Relaxed point defects in CaMg2Hf6Zr6N24Li18 (P-3m1)

Each is one defect in a periodic cell, named by the atoms that it adds and removes. Nearby atoms may have rearranged, and its site needn't be the most stable one. Unless it was free, the lattice is the bulk crystal's, which may come from another functional.

One N vacancy (Ca7Hf42Li126Mg14N167Zr42), relaxed in r2SCAN:
398
Lattice="-8.1319 -2.817 0 6.5055 -5.6339 0 0 0 64.6959" pbc="T T T"
N -0.012 -7.52 1.63
N -4.889 -4.681 1.599
N -1.634 -4.711 1.599
N 1.626 -4.695 1.604
N 4.892 -4.702 1.63
N -3.236 -1.876 1.599
N 0 -1.864 1.63
Hf -1.629 -6.479 2.721
Hf -6.422 -3.801 2.721
Hf -1.706 -0.989 2.721
Hf 1.586 -6.566 2.795
Hf -3.253 -3.756 2.822
Hf 3.267 -3.794 2.795
Hf 0.026 -3.725 2.795
N -3.238 -5.635 4
N -0.003 -5.639 4
N 3.259 -5.634 4
N -4.888 -2.83 4
N -1.633 -2.803 4
N 1.623 -2.812 4
Li 0.054 -7.485 4.897
Li -4.89 -4.705 4.873
Li -1.612 -4.7 4.873
Li 1.626 -4.695 4.88
Li 4.829 -4.661 4.897
Li -3.256 -1.863 4.873
Li -0.004 -1.938 4.897
Li -3.241 -5.62 6.151
Li -0.009 -5.629 6.152
Li 3.253 -5.644 6.152
Li -4.873 -2.835 6.151
Li -1.645 -2.813 6.151
Li 1.635 -2.812 6.152
Li 0 0 6.213
N 0 -7.513 7.022
N -4.876 -4.697 7.025
N -1.626 -4.692 7.025
N 1.626 -4.695 7.021
N 4.88 -4.695 7.022
N -3.256 -1.88 7.025
N -0.001 -1.878 7.022
Zr 1.625 -6.574 8.238
Zr -3.253 -3.756 8.248
Zr 0 -3.754 8.238
Zr 3.255 -3.757 8.238
Zr -1.626 -6.57 8.251
Zr -6.503 -3.758 8.251
Zr -1.629 -0.94 8.251
N -3.252 -5.634 9.462
N -0.001 -5.633 9.46
N 3.252 -5.635 9.46
N -4.88 -2.818 9.462
N -1.627 -2.816 9.462
N 1.628 -2.817 9.46
N 0 0 9.463
Li 0.002 -7.51 10.337
Li -4.879 -4.699 10.337
Li -1.624 -4.693 10.337
Li 1.626 -4.695 10.331
Li 4.877 -4.694 10.337
Li -3.256 -1.877 10.337
Li 0 -1.88 10.337
Li -3.251 -5.633 11.601
Li 0.001 -5.633 11.6
Li 3.251 -5.633 11.6
Li -4.88 -2.819 11.601
Li -1.628 -2.816 11.601
Li 1.627 -2.818 11.6
Li 0 0 11.6
N 0 -7.512 12.471
N -4.879 -4.695 12.471
N -1.626 -4.695 12.471
N 1.626 -4.695 12.471
N 4.879 -4.695 12.471
N -3.253 -1.878 12.471
N 0 -1.878 12.471
Zr -1.626 -6.573 13.691
Zr 1.626 -6.573 13.691
Zr -6.506 -3.756 13.691
Zr -3.253 -3.756 13.691
Zr 0 -3.756 13.691
Zr 3.253 -3.756 13.691
Zr -1.627 -0.939 13.691
N -3.253 -5.634 14.908
N 0 -5.634 14.908
N 3.253 -5.634 14.908
N -4.879 -2.817 14.908
N -1.626 -2.817 14.908
N 1.626 -2.817 14.908
N 0 0 14.908
Li 0 -7.512 15.783
Li -4.879 -4.695 15.783
Li -1.626 -4.695 15.783
Li 1.626 -4.695 15.783
Li 4.879 -4.695 15.783
Li -3.253 -1.878 15.783
Li 0 -1.878 15.783
Li -3.253 -5.634 17.045
Li 0 -5.634 17.045
Li 3.253 -5.634 17.045
Li -4.879 -2.817 17.045
Li -1.626 -2.817 17.045
Li 1.626 -2.817 17.045
Li 0 0 17.045
N 0 -7.512 17.92
N -4.879 -4.695 17.92
N -1.626 -4.695 17.92
N 1.626 -4.695 17.92
N 4.879 -4.695 17.92
N -3.253 -1.878 17.92
N 0 -1.878 17.92
Hf -1.626 -6.573 19.12
Hf 1.626 -6.573 19.12
Hf -6.506 -3.756 19.12
Hf -3.253 -3.756 19.12
Hf 0 -3.756 19.12
Hf 3.253 -3.756 19.12
Hf -1.626 -0.939 19.12
N -3.253 -5.634 20.31
N 0 -5.634 20.31
N 3.253 -5.634 20.31
N -4.879 -2.817 20.31
N -1.626 -2.817 20.31
N 1.626 -2.817 20.31
N 0 0 20.31
Mg 0 -7.512 21.659
Mg -4.879 -4.695 21.659
Mg -1.626 -4.695 21.659
Mg 1.626 -4.695 21.659
Mg 4.879 -4.695 21.659
Mg -3.253 -1.878 21.659
Mg 0 -1.878 21.659
N -1.626 -6.573 23.004
N 1.626 -6.573 23.004
N -6.506 -3.756 23.004
N -3.253 -3.756 23.004
N 0 -3.756 23.004
N 3.253 -3.756 23.004
N -1.626 -0.939 23.004
Hf -3.253 -5.634 24.197
Hf 0 -5.634 24.197
Hf 3.253 -5.634 24.197
Hf -4.879 -2.817 24.197
Hf -1.626 -2.817 24.197
Hf 1.626 -2.817 24.197
Hf 0 0 24.197
N 0 -7.512 25.393
N -4.879 -4.695 25.393
N -1.626 -4.695 25.393
N 1.626 -4.695 25.393
N 4.879 -4.695 25.393
N -3.253 -1.878 25.393
N 0 -1.878 25.393
Li -1.626 -6.573 26.274
Li 1.626 -6.573 26.274
Li -6.506 -3.756 26.274
Li -3.253 -3.756 26.274
Li 0 -3.756 26.274
Li 3.253 -3.756 26.274
Li -1.626 -0.939 26.274
Li 0 -7.512 27.536
Li -4.879 -4.695 27.536
Li -1.626 -4.695 27.536
Li 1.626 -4.695 27.536
Li 4.879 -4.695 27.536
Li -3.253 -1.878 27.536
Li 0 -1.878 27.536
N -1.626 -6.573 28.407
N 1.626 -6.573 28.407
N -6.506 -3.756 28.407
N -3.253 -3.756 28.407
N 0 -3.756 28.407
N 3.253 -3.756 28.407
N -1.626 -0.939 28.407
Zr -3.253 -5.634 29.627
Zr 0 -5.634 29.627
Zr 3.253 -5.634 29.627
Zr -4.879 -2.817 29.627
Zr -1.626 -2.817 29.627
Zr 1.626 -2.817 29.627
Zr 0 0 29.627
N 0 -7.512 30.844
N -4.879 -4.695 30.844
N -1.626 -4.695 30.844
N 1.626 -4.695 30.844
N 4.879 -4.695 30.844
N -3.253 -1.878 30.844
N 0 -1.878 30.844
Li -1.626 -6.573 31.719
Li 1.626 -6.573 31.719
Li -6.506 -3.756 31.719
Li -3.253 -3.756 31.719
Li 0 -3.756 31.719
Li 3.253 -3.756 31.719
Li -1.626 -0.939 31.719
Li 0 -7.512 32.985
Li -4.879 -4.695 32.985
Li -1.626 -4.695 32.985
Li 1.626 -4.695 32.985
Li 4.879 -4.695 32.985
Li -3.253 -1.878 32.985
Li 0 -1.878 32.985
N -1.626 -6.573 33.855
N 1.626 -6.573 33.855
N -6.506 -3.756 33.855
N -3.253 -3.756 33.855
N 0 -3.756 33.855
N 3.253 -3.756 33.855
N -1.626 -0.939 33.855
Zr -3.253 -5.634 35.075
Zr 0 -5.634 35.075
Zr 3.253 -5.634 35.075
Zr -4.879 -2.817 35.075
Zr -1.626 -2.817 35.075
Zr 1.626 -2.817 35.075
Zr 0 0 35.075
N 0 -7.512 36.292
N -4.879 -4.695 36.292
N -1.626 -4.695 36.292
N 1.626 -4.695 36.292
N 4.879 -4.695 36.292
N -3.253 -1.878 36.292
N 0 -1.878 36.292
Li -1.626 -6.573 37.168
Li 1.626 -6.573 37.168
Li -6.506 -3.756 37.168
Li -3.253 -3.756 37.168
Li 0 -3.756 37.168
Li 3.253 -3.756 37.168
Li -1.626 -0.939 37.168
Li 0 -7.512 38.43
Li -4.879 -4.695 38.43
Li -1.626 -4.695 38.43
Li 1.626 -4.695 38.43
Li 4.879 -4.695 38.43
Li -3.253 -1.878 38.43
Li 0 -1.878 38.43
N -1.626 -6.573 39.306
N 1.626 -6.573 39.306
N -6.506 -3.756 39.306
N -3.253 -3.756 39.306
N 0 -3.756 39.306
N 3.253 -3.756 39.306
N -1.626 -0.939 39.306
Hf -3.253 -5.634 40.505
Hf 0 -5.634 40.505
Hf 3.253 -5.634 40.505
Hf -4.879 -2.817 40.505
Hf -1.626 -2.817 40.505
Hf 1.626 -2.817 40.505
Hf 0 0 40.505
N 0 -7.512 41.695
N -4.879 -4.695 41.695
N -1.626 -4.695 41.695
N 1.626 -4.695 41.695
N 4.879 -4.695 41.695
N -3.253 -1.878 41.695
N 0 -1.878 41.695
Mg -1.626 -6.573 43.044
Mg 1.626 -6.573 43.044
Mg -6.506 -3.756 43.044
Mg -3.253 -3.756 43.044
Mg 0 -3.756 43.044
Mg 3.253 -3.756 43.044
Mg -1.626 -0.939 43.044
N -3.253 -5.634 44.389
N 0 -5.634 44.389
N 3.253 -5.634 44.389
N -4.879 -2.817 44.389
N -1.626 -2.817 44.389
N 1.626 -2.817 44.389
N 0 0 44.389
Hf 0 -7.512 45.582
Hf -4.879 -4.695 45.582
Hf -1.626 -4.695 45.582
Hf 1.626 -4.695 45.582
Hf 4.879 -4.695 45.582
Hf -3.253 -1.878 45.582
Hf 0 -1.878 45.582
N -1.626 -6.573 46.778
N 1.626 -6.573 46.778
N -6.506 -3.756 46.778
N -3.253 -3.756 46.778
N 0 -3.756 46.778
N 3.253 -3.756 46.778
N -1.626 -0.939 46.778
Li -3.253 -5.634 47.659
Li 0 -5.634 47.659
Li 3.253 -5.634 47.659
Li -4.879 -2.817 47.659
Li -1.626 -2.817 47.659
Li 1.626 -2.817 47.659
Li 0 0 47.659
Li -1.626 -6.573 48.92
Li 1.626 -6.573 48.92
Li -6.506 -3.756 48.92
Li -3.253 -3.756 48.92
Li 0 -3.756 48.92
Li 3.253 -3.756 48.92
Li -1.626 -0.939 48.92
N -3.253 -5.634 49.791
N 0 -5.634 49.791
N 3.253 -5.634 49.791
N -4.879 -2.817 49.791
N -1.626 -2.817 49.791
N 1.626 -2.817 49.791
N 0 0 49.791
Zr 0 -7.512 51.011
Zr -4.879 -4.695 51.011
Zr -1.626 -4.695 51.011
Zr 1.626 -4.695 51.011
Zr 4.879 -4.695 51.011
Zr -3.253 -1.878 51.011
Zr 0 -1.878 51.011
N -1.626 -6.573 52.227
N 1.626 -6.573 52.227
N -6.506 -3.756 52.227
N -3.253 -3.756 52.227
N 0 -3.756 52.227
N 3.253 -3.756 52.227
N -1.626 -0.939 52.227
Li -3.253 -5.634 53.103
Li 0 -5.634 53.103
Li 3.253 -5.634 53.103
Li -4.879 -2.817 53.103
Li -1.626 -2.817 53.103
Li 1.626 -2.817 53.103
Li 0 0 53.103
Li -1.626 -6.573 54.367
Li 1.626 -6.573 54.367
Li -6.506 -3.756 54.367
Li -3.253 -3.756 54.367
Li 0 -3.756 54.367
Li 3.253 -3.756 54.367
Li -1.626 -0.939 54.367
N -3.253 -5.634 55.237
N 0 -5.634 55.237
N 3.253 -5.634 55.237
N -4.879 -2.817 55.237
N -1.626 -2.817 55.237
N 1.626 -2.817 55.237
N 0 0 55.237
Zr 0 -7.512 56.457
Zr -4.879 -4.695 56.457
Zr -1.626 -4.695 56.457
Zr 1.626 -4.695 56.457
Zr 4.879 -4.695 56.457
Zr -3.253 -1.878 56.457
Zr 0 -1.878 56.457
N -1.626 -6.573 57.674
N 1.626 -6.573 57.674
N -6.506 -3.756 57.674
N -3.253 -3.756 57.674
N 0 -3.756 57.674
N 3.253 -3.756 57.674
N -1.626 -0.939 57.674
Li -3.252 -5.634 58.549
Li 0 -5.633 58.549
Li 3.252 -5.634 58.549
Li -4.879 -2.818 58.549
Li -1.627 -2.816 58.549
Li 1.627 -2.817 58.549
Li 0 0 58.549
Li -1.626 -6.574 59.812
Li 1.625 -6.575 59.811
Li -6.506 -3.756 59.812
Li -3.253 -3.756 59.811
Li -0.001 -3.754 59.811
Li 3.255 -3.756 59.811
Li -1.626 -0.938 59.812
N -3.252 -5.633 60.685
N 0 -5.633 60.686
N 3.252 -5.634 60.686
N -4.879 -2.818 60.685
N -1.627 -2.817 60.685
N 1.627 -2.817 60.686
N 0 0 60.687
Hf -0.001 -7.513 61.885
Hf -4.88 -4.694 61.88
Hf -1.627 -4.696 61.88
Hf 1.626 -4.695 61.877
Hf 4.881 -4.695 61.885
Hf -3.251 -1.878 61.88
Hf 0 -1.876 61.885
N -1.627 -6.573 63.091
N 1.625 -6.573 63.089
N -6.505 -3.755 63.091
N -3.253 -3.756 63.091
N 0 -3.754 63.089
N 3.254 -3.757 63.089
N -1.626 -0.94 63.091
Ca -3.261 -5.632 64.656
Ca 0.007 -5.628 64.658
Ca 3.244 -5.631 64.658
Ca -4.873 -2.811 64.656
Ca -1.624 -2.825 64.656
Ca 1.628 -2.826 64.658
Ca 0 0 64.683
